Relaxed structures from a DFT study of the intrinsic stacking fault on (111) in a random fcc Cu0.917Si0.083 alloy

They can include metastable forms and reference structures, such as a clean host or a free molecule. Learned potentials proposed many of the starting structures, and made any amorphous part.

The alloy (Cu66Si6), relaxed in r2SCAN:
72
Lattice="7.6002 -4.388 0 0 8.7759 0 1.2667 0.7313 12.4152" pbc="T T T"
Cu 5.069 -1.465 1.04
Cu 7.6 -1.432 1.028
Cu 1.278 0.726 1.03
Cu 6.34 0.739 1.028
Cu 5.095 2.924 1.018
Cu 7.607 2.919 1.019
Cu 6.35 5.138 1.045
Cu 2.53 7.272 1.03
Cu 3.785 0.705 1.051
Cu 2.545 2.909 1.066
Si 1.302 5.095 1.051
Cu 3.812 5.102 1.056
Cu 7.622 -2.918 3.091
Cu 3.795 -0.748 3.108
Cu 6.317 -0.734 3.123
Si 2.545 1.425 3.082
Cu 5.047 1.455 3.104
Cu 7.587 1.468 3.071
Cu 3.804 3.631 3.142
Cu 1.273 3.66 3.104
Cu 6.332 3.656 3.104
Cu 2.532 5.83 3.111
Cu 5.088 5.849 3.096
Cu 1.26 8.057 3.104
Cu 2.521 0.003 5.147
Cu 1.262 2.21 5.138
Cu 6.331 -2.207 5.169
Cu 5.078 -0.014 5.201
Cu 7.605 0.005 5.177
Cu 3.796 2.186 5.186
Cu 6.343 2.191 5.158
Si 2.514 4.417 5.208
Cu 5.052 4.366 5.192
Cu 7.581 4.383 5.182
Cu 1.267 6.585 5.164
Cu 3.796 6.551 5.155
Cu 5.053 -1.476 7.231
Cu 7.573 -1.462 7.242
Cu 1.259 0.737 7.233
Si 3.753 0.711 7.182
Cu 2.513 2.935 7.212
Cu 7.604 2.934 7.228
Cu 1.254 5.132 7.241
Cu 3.792 5.109 7.238
Cu 6.319 5.114 7.244
Cu 2.527 7.339 7.244
Cu 6.299 0.734 7.274
Cu 5.057 2.878 7.294
Cu 7.606 -2.904 9.297
Cu 3.811 -0.702 9.282
Cu 6.343 -0.716 9.331
Cu 2.564 1.466 9.27
Cu 7.596 1.478 9.317
Cu 1.275 3.663 9.307
Cu 3.802 3.667 9.334
Cu 6.328 3.66 9.32
Cu 2.551 5.852 9.297
Cu 5.061 5.862 9.312
Cu 1.254 8.038 9.341
Si 5.076 1.47 9.374
Cu 5.085 -1.465 11.381
Cu 7.611 -1.456 11.39
Cu 1.277 0.735 11.376
Cu 3.811 0.733 11.364
Cu 6.35 0.753 11.396
Cu 2.526 2.923 11.384
Cu 5.069 2.933 11.396
Si 7.601 2.967 11.371
Cu 1.271 5.148 11.38
Cu 3.797 5.125 11.415
Cu 6.343 5.126 11.382
Cu 2.541 7.316 11.382

The alloy (Cu66Si6), relaxed in r2SCAN:
72
Lattice="7.6003 -4.388 0 0 8.776 0 -1.2667 0.7313 12.4265" pbc="T T T"
Cu 1.273 -0.714 1.041
Cu 5.066 1.479 1.025
Cu 1.279 3.666 1.045
Cu 6.36 3.683 1.007
Cu 2.564 5.862 1.042
Cu 5.083 -2.916 1.074
Cu 3.809 -0.725 1.052
Cu 6.353 -0.729 1.073
Si 0.011 1.492 1.106
Cu 2.537 1.475 1.069
Cu 3.827 3.669 1.053
Cu 0.013 5.839 1.066
Cu 3.789 -2.174 3.126
Cu 6.336 -2.166 3.148
Cu -0.006 0.034 3.096
Cu 2.546 0.01 3.135
Cu 5.082 0.015 3.12
Cu 1.277 2.238 3.109
Cu 3.812 2.205 3.124
Cu 6.337 2.205 3.094
Si 0.011 4.442 3.142
Cu 2.531 4.407 3.119
Cu 5.064 4.398 3.149
Cu 1.262 6.609 3.12
Si 6.322 -3.638 5.19
Cu 5.069 -1.46 5.209
Cu 2.517 -1.448 5.197
Cu 1.246 0.745 5.181
Cu 3.795 0.728 5.188
Cu 6.333 0.746 5.182
Cu -0.002 2.949 5.19
Cu 2.54 2.908 5.184
Cu 5.062 2.935 5.193
Cu 1.261 5.143 5.18
Cu 3.79 5.128 5.207
Cu -0.034 7.373 5.183
Cu 5.055 1.429 7.237
Cu -0.007 1.47 7.237
Cu -0.007 5.851 7.249
Si 2.494 5.863 7.229
Cu 3.783 -0.75 7.268
Cu 6.329 -0.732 7.299
Cu 2.519 1.452 7.255
Cu 3.765 3.644 7.264
Cu 1.264 3.673 7.255
Cu 6.315 3.657 7.257
Cu 5.052 5.837 7.265
Cu 1.265 8.037 7.278
Cu 2.528 0.005 9.34
Cu 5.057 -0.036 9.347
Cu 1.259 2.189 9.306
Cu 3.798 2.176 9.327
Cu 6.328 2.163 9.3
Si 5.04 4.317 9.286
Cu 2.531 4.38 9.318
Cu 1.267 6.559 9.32
Cu 3.786 6.557 9.303
Cu -0.022 8.747 9.336
Cu 6.301 -2.26 9.37
Cu -0.018 4.351 9.355
Cu 2.563 -1.479 11.39
Cu 1.278 0.712 11.389
Cu 3.812 0.724 11.408
Cu 6.34 0.739 11.39
Cu -0.015 2.894 11.429
Cu 2.519 2.912 11.402
Cu 5.089 2.931 11.378
Cu 1.283 5.108 11.401
Cu 3.835 5.102 11.355
Si 6.384 5.076 11.405
Cu 0.028 7.296 11.416
Cu 5.095 -1.486 11.458

The alloy (Cu66Si6), relaxed in r2SCAN:
72
Lattice="7.6003 -4.388 0 0 8.776 0 0 -1.4627 12.4352" pbc="T T T"
Cu 6.365 -3.671 0.993
Cu 5.092 -1.47 1.038
Cu 3.825 0.72 1.018
Cu 6.352 0.738 1.039
Cu 5.064 2.916 1.043
Cu 1.281 5.137 1.034
Cu 3.818 5.111 1.02
Cu 0.025 7.336 1.018
Cu 2.564 -1.467 1.063
Si 1.334 0.719 1.067
Cu 0.035 2.907 1.094
Cu 2.525 2.904 1.07
Cu 3.811 -2.179 3.126
Cu 6.339 -2.176 3.133
Cu 0.03 0.044 3.071
Cu 2.552 0.047 3.092
Cu 5.079 0.021 3.113
Cu 3.809 2.22 3.138
Cu 6.351 2.228 3.119
Cu 0.007 4.392 3.115
Cu 2.54 4.407 3.112
Cu 5.077 4.413 3.09
Cu 1.267 6.597 3.136
Si 1.278 2.27 3.207
Cu 6.348 -3.659 5.184
Cu 5.062 -1.453 5.195
Cu 2.522 -1.443 5.186
Cu 7.589 -1.44 5.204
Cu 3.807 0.719 5.187
Cu 1.263 0.752 5.166
Cu 6.331 0.762 5.184
Cu 5.068 2.945 5.202
Cu 2.536 2.956 5.202
Si 7.591 2.956 5.178
Cu 3.798 5.138 5.178
Cu 1.243 5.174 5.203
Cu 5.056 -2.938 7.25
Cu 1.263 -0.722 7.228
Cu 6.318 -0.745 7.24
Si 3.757 3.68 7.221
Cu 7.597 -2.922 7.289
Cu 3.787 -0.738 7.264
Cu 2.523 1.477 7.259
Cu 5.026 1.459 7.26
Cu 7.584 1.468 7.261
Cu 6.321 3.649 7.256
Cu 1.256 3.658 7.266
Cu 2.539 5.844 7.286
Cu 7.568 -4.441 9.349
Cu 6.318 -2.214 9.33
Cu 2.524 -0.005 9.311
Cu 5.061 -0.004 9.334
Cu 7.589 -0.039 9.314
Si 6.304 2.125 9.266
Cu 3.791 2.191 9.324
Cu 2.524 4.36 9.329
Cu 5.037 4.374 9.287
Cu 1.239 6.563 9.336
Cu 3.788 -2.184 9.355
Cu 1.241 2.153 9.371
Cu 6.328 -3.655 11.401
Cu 2.512 -1.489 11.412
Cu 5.075 -1.465 11.398
Cu 1.241 0.675 11.442
Cu 3.789 0.721 11.399
Cu 6.351 0.731 11.39
Cu 0.005 2.902 11.419
Cu 2.538 2.898 11.413
Cu 5.099 2.913 11.354
Si 7.591 2.885 11.378
Cu 1.28 5.092 11.396
Cu 3.806 5.102 11.396

The alloy (Cu66Si6), relaxed in r2SCAN:
72
Lattice="7.6003 -4.388 0 0 8.776 0 1.2667 0.7313 12.4174" pbc="T T T"
Cu 5.088 -1.454 1.029
Cu 6.327 0.755 1.023
Cu 5.064 2.928 1.037
Cu 7.628 2.95 1.023
Cu 3.841 5.123 1.017
Cu 6.389 5.123 1.015
Cu 7.622 -1.443 1.091
Si 1.326 0.727 1.126
Cu 3.791 0.732 1.051
Cu 2.529 2.921 1.063
Cu 1.289 5.122 1.055
Cu 2.563 7.307 1.063
Cu 7.615 -2.916 3.125
Cu 3.842 -0.734 3.124
Cu 6.358 -0.712 3.116
Cu 5.062 1.472 3.099
Cu 7.603 1.487 3.097
Si 1.276 3.742 3.126
Cu 3.781 3.678 3.107
Cu 6.306 3.657 3.111
Cu 2.552 5.871 3.118
Cu 5.087 5.861 3.092
Cu 1.27 8.073 3.117
Cu 2.531 1.492 3.156
Cu 5.073 -1.458 5.192
Cu 7.626 -1.453 5.163
Si 1.26 0.706 5.197
Cu 3.789 0.733 5.195
Cu 6.313 0.747 5.189
Cu 2.521 2.943 5.189
Cu 5.05 2.915 5.172
Cu 7.593 2.939 5.181
Cu 1.265 5.13 5.18
Cu 3.818 5.139 5.193
Cu 6.341 5.127 5.186
Cu 2.518 7.337 5.186
Cu 7.594 -2.93 7.238
Cu 7.587 1.441 7.233
Cu 2.531 1.466 7.228
Cu 6.294 3.653 7.243
Si 5.03 5.861 7.22
Cu 3.803 -0.742 7.285
Cu 6.322 -0.743 7.252
Cu 5.056 1.458 7.267
Cu 1.258 3.661 7.288
Cu 3.792 3.669 7.261
Cu 2.526 5.842 7.25
Cu 1.254 8.044 7.257
Cu 6.309 -2.209 9.278
Cu 2.506 -0.018 9.342
Cu 7.582 -0.014 9.33
Cu 1.237 2.145 9.345
Cu 3.791 2.188 9.31
Cu 6.334 2.193 9.319
Si 7.572 4.328 9.251
Cu 5.064 4.382 9.316
Cu 1.263 6.548 9.299
Cu 3.795 6.554 9.313
Cu 5.052 0.012 9.354
Cu 2.51 4.35 9.362
Cu 5.071 -1.473 11.384
Cu 7.593 -1.451 11.39
Si 1.274 0.713 11.386
Cu 3.766 0.717 11.417
Cu 6.326 0.741 11.395
Cu 2.508 2.882 11.436
Cu 5.063 2.92 11.392
Cu 7.628 2.941 11.368
Cu 1.269 5.109 11.406
Cu 3.812 5.095 11.398
Cu 6.377 5.118 11.351
Cu 2.554 7.277 11.392

The alloy (Cu66Si6), relaxed in r2SCAN:
72
Lattice="7.6003 -4.388 0 0 8.776 0 -1.2667 0.7313 12.4221" pbc="T T T"
Cu 6.391 -3.652 1.016
Cu 5.089 -1.456 1.035
Cu 3.804 0.728 1.039
Cu 6.331 0.752 1.016
Cu 2.538 2.928 1.04
Cu 1.292 5.113 1.048
Cu 3.844 5.123 1.006
Cu 0.032 7.328 1.021
Cu 2.569 -1.475 1.068
Si 1.332 0.719 1.109
Cu 0.029 2.939 1.084
Cu 5.07 2.928 1.052
Cu 5.064 -2.915 3.082
Cu 1.269 -0.72 3.115
Cu 3.825 -0.729 3.135
Cu 6.351 -0.728 3.105
Cu 0.013 1.468 3.121
Cu 2.555 1.497 3.105
Cu 5.078 1.468 3.103
Cu 3.791 3.673 3.106
Cu 6.331 3.659 3.117
Cu 0.008 5.843 3.089
Cu 2.541 5.857 3.114
Si 1.278 3.704 3.152
Cu 3.79 -2.188 5.194
Cu 6.316 -2.211 5.189
Si -0.011 0.014 5.179
Cu 2.513 0.029 5.175
Cu 5.066 0.001 5.178
Cu 1.265 2.21 5.167
Cu 3.814 2.198 5.185
Cu 6.334 2.207 5.173
Cu -0.021 4.384 5.174
Cu 2.522 4.409 5.186
Cu 5.081 4.393 5.162
Cu 1.25 6.619 5.191
Cu 5.059 1.441 7.237
Cu 0.006 1.47 7.228
Cu 3.776 3.668 7.231
Cu 6.324 3.661 7.242
Si 2.486 5.874 7.211
Cu 3.771 -0.733 7.256
Cu 6.319 -0.745 7.268
Cu 2.534 1.477 7.263
Cu 1.258 3.672 7.259
Cu -0.011 5.83 7.261
Cu 5.031 5.852 7.274
Cu 1.243 8.056 7.258
Si 5.033 4.328 9.25
Cu 6.303 -2.243 9.347
Cu 2.511 0.02 9.34
Cu 5.05 -0.016 9.328
Cu 1.259 2.194 9.319
Cu 3.8 2.196 9.323
Cu 6.326 2.163 9.305
Cu 2.532 4.393 9.307
Cu 1.256 6.57 9.304
Cu 3.765 6.574 9.29
Cu -0.037 8.761 9.343
Cu -0.025 4.35 9.353
Cu 5.062 -1.453 11.391
Cu 1.242 0.714 11.417
Cu 3.795 0.737 11.389
Cu 6.34 0.721 11.404
Cu -0.019 2.884 11.43
Cu 2.537 2.924 11.388
Cu 5.097 2.94 11.368
Cu 1.281 5.102 11.384
Cu 3.849 5.116 11.356
Si 6.348 5.101 11.393
Cu 0.023 7.281 11.394
Cu 2.54 7.307 11.382

The alloy (Cu66Si6), relaxed in r2SCAN:
72
Lattice="7.6003 -4.388 0 0 8.776 0 0 -1.4627 12.4281" pbc="T T T"
Cu 6.391 -3.648 1.015
Cu 5.089 -1.453 1.034
Cu 3.805 0.727 1.042
Cu 6.329 0.759 0.998
Cu 2.534 2.931 1.039
Cu 5.072 2.933 1.049
Cu 1.291 5.12 1.046
Cu 3.841 5.122 1.002
Cu 0.029 7.338 1.005
Cu 2.564 -1.472 1.066
Si 1.333 0.734 1.09
Cu 0.028 2.948 1.073
Cu 5.063 -2.919 3.076
Cu 1.266 -0.716 3.101
Cu 3.823 -0.738 3.141
Cu 6.353 -0.721 3.099
Cu 0.015 1.472 3.103
Cu 2.557 1.492 3.102
Cu 5.082 1.467 3.102
Cu 3.791 3.668 3.105
Cu 6.327 3.663 3.127
Cu 0.005 5.85 3.069
Cu 2.537 5.855 3.122
Si 1.274 3.699 3.154
Si 7.592 -4.375 5.176
Cu 3.792 -2.199 5.198
Cu 6.334 -2.2 5.16
Cu 2.519 0.001 5.172
Cu 5.072 -0.005 5.174
Cu 1.265 2.196 5.167
Cu 3.813 2.169 5.176
Cu 6.336 2.208 5.175
Cu 0 4.404 5.167
Cu 2.533 4.39 5.184
Cu 5.058 4.393 5.184
Cu 1.236 6.631 5.174
Cu 6.324 -3.649 7.228
Cu 1.246 0.718 7.24
Cu 3.777 0.707 7.234
Cu 6.326 0.72 7.229
Cu 0.001 2.929 7.244
Cu 2.526 2.919 7.25
Cu 5.031 2.918 7.25
Cu 1.28 5.119 7.23
Si 3.786 5.112 7.245
Cu 2.531 -1.487 7.274
Cu 5.057 -1.485 7.251
Cu 7.584 2.925 7.262
Si 6.271 2.158 9.226
Cu 7.568 -4.416 9.344
Cu 3.782 -2.201 9.327
Cu 6.339 -2.196 9.33
Cu 2.52 -0.002 9.319
Cu 5.06 -0.006 9.319
Cu 7.586 -0.015 9.3
Cu 1.254 2.173 9.331
Cu 3.789 2.174 9.34
Cu 2.519 4.384 9.308
Cu 5.038 4.39 9.278
Cu 1.209 6.58 9.354
Cu 6.326 -3.642 11.39
Cu 2.511 -1.478 11.414
Cu 5.062 -1.46 11.388
Cu 1.247 0.7 11.428
Cu 3.804 0.727 11.404
Cu 6.354 0.762 11.355
Cu 0.007 2.923 11.404
Cu 2.538 2.913 11.39
Cu 5.112 2.932 11.356
Cu 1.282 5.093 11.389
Cu 3.805 5.114 11.391
Si 0.008 7.312 11.386

The alloy (Cu66Si6), relaxed in r2SCAN:
72
Lattice="7.6003 -4.388 0 0 8.776 0 1.2667 0.7313 12.4192" pbc="T T T"
Cu 5.089 -1.464 1.039
Cu 3.806 0.736 1.035
Cu 6.327 0.745 1.016
Cu 2.545 2.932 1.042
Cu 7.622 2.949 1.002
Cu 3.833 5.127 1.02
Cu 6.391 5.115 1.011
Cu 7.625 -1.453 1.062
Si 1.32 0.727 1.065
Cu 5.069 2.928 1.064
Cu 1.278 5.121 1.051
Cu 2.557 7.309 1.053
Cu 7.617 -2.916 3.102
Cu 3.825 -0.734 3.125
Cu 6.355 -0.725 3.106
Cu 2.558 1.488 3.094
Cu 5.075 1.466 3.112
Cu 7.6 1.466 3.078
Si 1.277 3.701 3.124
Cu 3.788 3.666 3.119
Cu 6.326 3.664 3.136
Cu 2.535 5.859 3.112
Cu 5.067 5.854 3.082
Cu 1.263 8.062 3.09
Cu 6.338 -2.204 5.171
Cu 2.522 0.01 5.16
Cu 5.068 -0.005 5.181
Cu 7.598 0.016 5.168
Cu 1.269 2.212 5.151
Cu 3.814 2.174 5.189
Cu 6.328 2.21 5.183
Cu 2.521 4.403 5.181
Cu 5.05 4.392 5.194
Si 7.594 4.41 5.172
Cu 1.233 6.638 5.169
Cu 3.791 6.583 5.177
Cu 5.056 -1.488 7.238
Cu 7.598 -1.45 7.247
Cu 1.268 0.742 7.207
Cu 3.787 0.722 7.247
Cu 6.321 0.716 7.23
Cu 2.524 2.933 7.241
Cu 1.255 5.129 7.234
Si 3.76 5.122 7.237
Cu 6.316 5.104 7.242
Cu 2.54 7.305 7.247
Cu 5.041 2.923 7.28
Cu 7.582 2.938 7.252
Cu 7.584 -2.951 9.293
Cu 3.811 -0.736 9.319
Cu 6.325 -0.743 9.3
Cu 2.516 1.454 9.322
Cu 5.055 1.454 9.319
Cu 7.59 1.459 9.313
Cu 3.783 3.644 9.318
Si 6.33 3.619 9.319
Cu 1.247 3.654 9.322
Cu 2.537 5.834 9.295
Cu 5.062 5.816 9.308
Cu 1.26 8.034 9.301
Si 1.262 0.721 11.327
Cu 5.064 -1.47 11.382
Cu 7.595 -1.479 11.371
Cu 3.777 0.73 11.411
Cu 6.331 0.706 11.392
Cu 2.528 2.898 11.422
Cu 5.087 2.934 11.359
Cu 7.606 2.93 11.378
Cu 1.273 5.106 11.39
Cu 3.787 5.118 11.399
Cu 6.346 5.108 11.378
Cu 2.53 7.3 11.367
